Relaxed surfaces of La9Pt26B10 (I4/mmm)

Miller indices refer to the conventional cell with roughly a = 4.0 Å, c = 92.6 Å. A slab's termination, or an adsorbate's site, needn't be the most stable one. Unless it was free, the lattice is the bulk crystal's, which may come from another functional.

A (001) slab (10 B, 9 La and 26 Pt atoms), relaxed in r2SCAN with the first 35 atoms held:
45
Lattice="4.0319 0 0 0 4.0319 0 0 0 59.8071" pbc="T T F"
Pt 2.016 0 12.666
Pt 0 2.016 12.666
Pt 0 0 14.765
La 2.016 2.016 15.366
B 0 0 16.907
Pt 2.016 0 17.863
Pt 0 2.016 17.863
Pt 0 0 19.933
La 2.016 2.016 20.5
B 0 0 22.062
Pt 2.016 0 23.012
Pt 0 2.016 23.012
Pt 0 0 25.086
La 2.016 2.016 25.638
B 0 0 27.211
Pt 2.016 0 28.158
Pt 0 2.016 28.158
Pt 0 0 30.242
La 2.016 2.016 30.732
B 0 0 32.352
Pt 2.016 0 33.376
Pt 0 2.016 33.376
B 2.016 2.016 34.4
La 0 0 36.02
Pt 2.016 2.016 36.51
Pt 2.016 0 38.594
Pt 0 2.016 38.594
B 2.016 2.016 39.541
La 0 0 41.114
Pt 2.016 2.016 41.666
Pt 2.016 0 43.74
Pt 0 2.016 43.74
B 2.016 2.016 44.69
La 0 0 46.252
Pt 2.016 2.016 46.819
Pt 2.016 0 7.892
Pt 0 2.016 7.892
B 0 0 8.443
La 2.016 2.016 10.195
B 0 0 11.835
Pt 2.016 0 48.93
Pt 0 2.016 48.93
B 2.016 2.016 49.798
La 0 0 51.41
Pt 2.016 2.016 51.911

A (001) slab (20 B, 18 La and 52 Pt atoms), relaxed in r2SCAN:
90
Lattice="5.702 0 0 0 5.702 0 0 0 61.9059" pbc="T T F"
La 0 0 8.181
B 0 2.851 9.251
B 2.851 0 9.67
Pt 1.431 1.48 10.23
Pt 4.271 1.48 10.23
Pt 1.431 4.222 10.23
Pt 4.271 4.222 10.23
Pt 2.851 0 12.313
Pt 0 2.851 12.352
La 0 0 12.86
La 2.851 2.851 12.984
B 2.851 0 14.462
B 0 2.851 14.484
Pt 1.421 1.418 15.433
Pt 4.281 1.418 15.433
Pt 1.421 4.284 15.433
Pt 4.281 4.284 15.433
Pt 2.851 0 17.501
Pt 0 2.851 17.503
La 0 0 18.072
La 2.851 2.851 18.064
B 2.851 0 19.628
B 0 2.851 19.629
Pt 1.426 1.426 20.579
Pt 4.276 1.426 20.579
Pt 1.426 4.276 20.579
Pt 4.276 4.276 20.579
Pt 2.851 0 22.657
Pt 0 2.851 22.655
La 0 0 23.212
La 2.851 2.851 23.213
B 2.851 0 24.78
B 0 2.851 24.779
Pt 1.425 1.425 25.73
Pt 4.277 1.425 25.73
Pt 1.425 4.277 25.73
Pt 4.277 4.277 25.73
Pt 2.851 0 27.814
Pt 0 2.851 27.814
La 0 0 28.305
La 2.851 2.851 28.306
B 2.851 0 29.922
B 0 2.851 29.922
Pt 1.425 1.426 30.953
Pt 4.277 1.426 30.953
Pt 1.425 4.277 30.953
Pt 4.277 4.277 30.953
B 0 0 31.984
B 2.851 2.851 31.984
La 2.851 0 33.6
La 0 2.851 33.601
Pt 0 0 34.092
Pt 2.851 2.851 34.091
Pt 1.425 1.426 36.176
Pt 4.277 1.426 36.176
Pt 1.425 4.276 36.176
Pt 4.277 4.276 36.176
B 0 0 37.127
B 2.851 2.851 37.125
La 2.851 0 38.693
La 0 2.851 38.693
Pt 2.851 2.851 39.249
Pt 0 0 39.251
Pt 1.426 1.425 41.327
Pt 4.276 1.425 41.327
Pt 1.426 4.277 41.327
Pt 4.276 4.277 41.327
B 0 0 42.277
B 2.851 2.851 42.278
La 2.851 0 43.841
La 0 2.851 43.834
Pt 0 0 44.403
Pt 2.851 2.851 44.405
Pt 1.421 1.433 46.473
Pt 4.281 1.433 46.473
Pt 1.421 4.269 46.473
Pt 4.281 4.269 46.473
B 0 0 47.422
B 2.851 2.851 47.444
La 2.851 0 48.922
La 0 2.851 49.046
Pt 0 0 49.554
Pt 2.851 2.851 49.593
Pt 1.431 1.371 51.675
Pt 4.271 1.371 51.675
Pt 1.431 4.331 51.675
Pt 4.271 4.331 51.675
B 2.851 2.851 52.236
B 0 0 52.655
La 0 2.851 53.725

A (101) slab (30 B, 27 La and 78 Pt atoms), relaxed in r2SCAN:
135
Lattice="4.0319 0 0 -2.016 46.3098 0 0 0 27.5839" pbc="T T F"
Pt 0 4.959 7.144
Pt 0 9.777 7.661
Pt 0 14.842 7.843
B 0 3.074 7.928
B 0 6.885 7.9
Pt 2.016 7.653 7.928
Pt 2.016 2.456 8.008
B 0 11.798 7.996
Pt 0 21.304 7.998
Pt 2.016 12.689 8.057
B 0 16.857 8.194
Pt 2.016 17.678 8.285
B 0 23.162 8.708
Pt 2.016 23.68 9.125
La 0 26.26 9.086
La 0 31.12 9.295
La 2.016 5.026 9.455
Pt 2.016 28.781 9.543
La 0 36.065 9.529
La 2.016 10.172 9.702
Pt 2.016 33.69 9.712
La 0 40.99 9.676
La 0 45.947 9.74
Pt 0 2.019 9.8
Pt 0 7.557 9.882
La 2.016 15.206 9.867
La 2.016 20.422 9.857
Pt 2.016 38.7 9.902
Pt 2.016 43.682 9.892
Pt 0 12.68 9.983
Pt 0 17.862 10.137
Pt 0 23.367 11.009
B 2.016 24.373 11.063
Pt 2.016 26.454 11.206
Pt 2.016 31.362 11.397
Pt 0 4.271 11.596
Pt 0 28.398 11.567
B 2.016 29.273 11.601
Pt 2.016 36.439 11.594
Pt 2.016 2.088 11.735
B 0 6.38 11.714
Pt 0 33.392 11.696
B 2.016 34.341 11.727
Pt 2.016 7.409 11.788
Pt 2.016 41.513 11.757
B 2.016 44.363 11.85
B 0 1.308 11.851
Pt 0 9.547 11.852
B 0 11.647 11.885
Pt 0 38.482 11.905
B 2.016 39.423 11.911
Pt 0 43.588 11.921
Pt 2.016 12.591 11.961
Pt 0 14.711 11.993
B 0 16.814 12.021
Pt 2.016 17.792 12.076
Pt 0 19.966 12.165
B 0 21.99 12.64
Pt 2.016 23.033 12.862
La 0 25.727 13.288
Pt 2.016 28.184 13.537
La 0 30.724 13.558
Pt 0 2.244 13.728
La 2.016 4.864 13.652
Pt 0 7.363 13.732
Pt 2.016 33.271 13.65
La 0 35.8 13.708
La 0 46.046 13.792
La 2.016 9.983 13.876
Pt 0 12.512 13.933
Pt 2.016 38.42 13.852
La 0 40.919 13.932
Pt 2.016 43.539 13.856
La 2.016 15.06 14.026
Pt 0 17.6 14.046
La 2.016 20.057 14.296
Pt 0 22.75 14.722
B 2.016 23.793 14.943
Pt 2.016 25.818 15.419
Pt 0 27.991 15.508
B 2.016 28.969 15.563
Pt 2.016 31.072 15.591
Pt 0 33.192 15.623
B 0 1.42 15.734
Pt 2.016 2.195 15.662
B 0 6.36 15.673
Pt 2.016 7.301 15.679
B 2.016 34.136 15.699
Pt 2.016 36.236 15.732
B 2.016 44.475 15.733
Pt 0 4.27 15.827
Pt 0 38.375 15.796
Pt 0 43.695 15.849
B 0 11.442 15.857
Pt 2.016 12.391 15.888
B 2.016 39.403 15.87
Pt 0 9.344 15.99
B 0 16.51 15.983
Pt 2.016 17.385 16.017
Pt 2.016 41.512 15.988
Pt 0 14.421 16.187
Pt 0 19.33 16.377
B 0 21.41 16.521
Pt 2.016 22.417 16.575
Pt 2.016 27.921 17.446
Pt 2.016 33.103 17.601
Pt 0 2.101 17.692
Pt 0 7.083 17.681
La 0 25.362 17.727
La 0 30.577 17.716
Pt 2.016 38.226 17.702
Pt 2.016 43.764 17.784
La 0 46.146 17.844
La 2.016 4.793 17.908
Pt 0 12.094 17.872
La 0 35.612 17.882
Pt 0 17.003 18.041
La 2.016 9.718 18.055
La 0 40.757 18.128
La 2.016 14.663 18.289
La 2.016 19.523 18.498
Pt 0 22.104 18.459
B 2.016 22.621 18.876
Pt 0 28.105 19.299
B 2.016 28.926 19.39
Pt 0 33.094 19.527
Pt 2.016 24.479 19.586
B 2.016 33.985 19.588
Pt 0 43.327 19.576
Pt 2.016 30.941 19.741
Pt 0 38.13 19.656
B 2.016 38.898 19.684
B 2.016 42.71 19.656
Pt 2.016 36.006 19.923
Pt 2.016 40.825 20.44
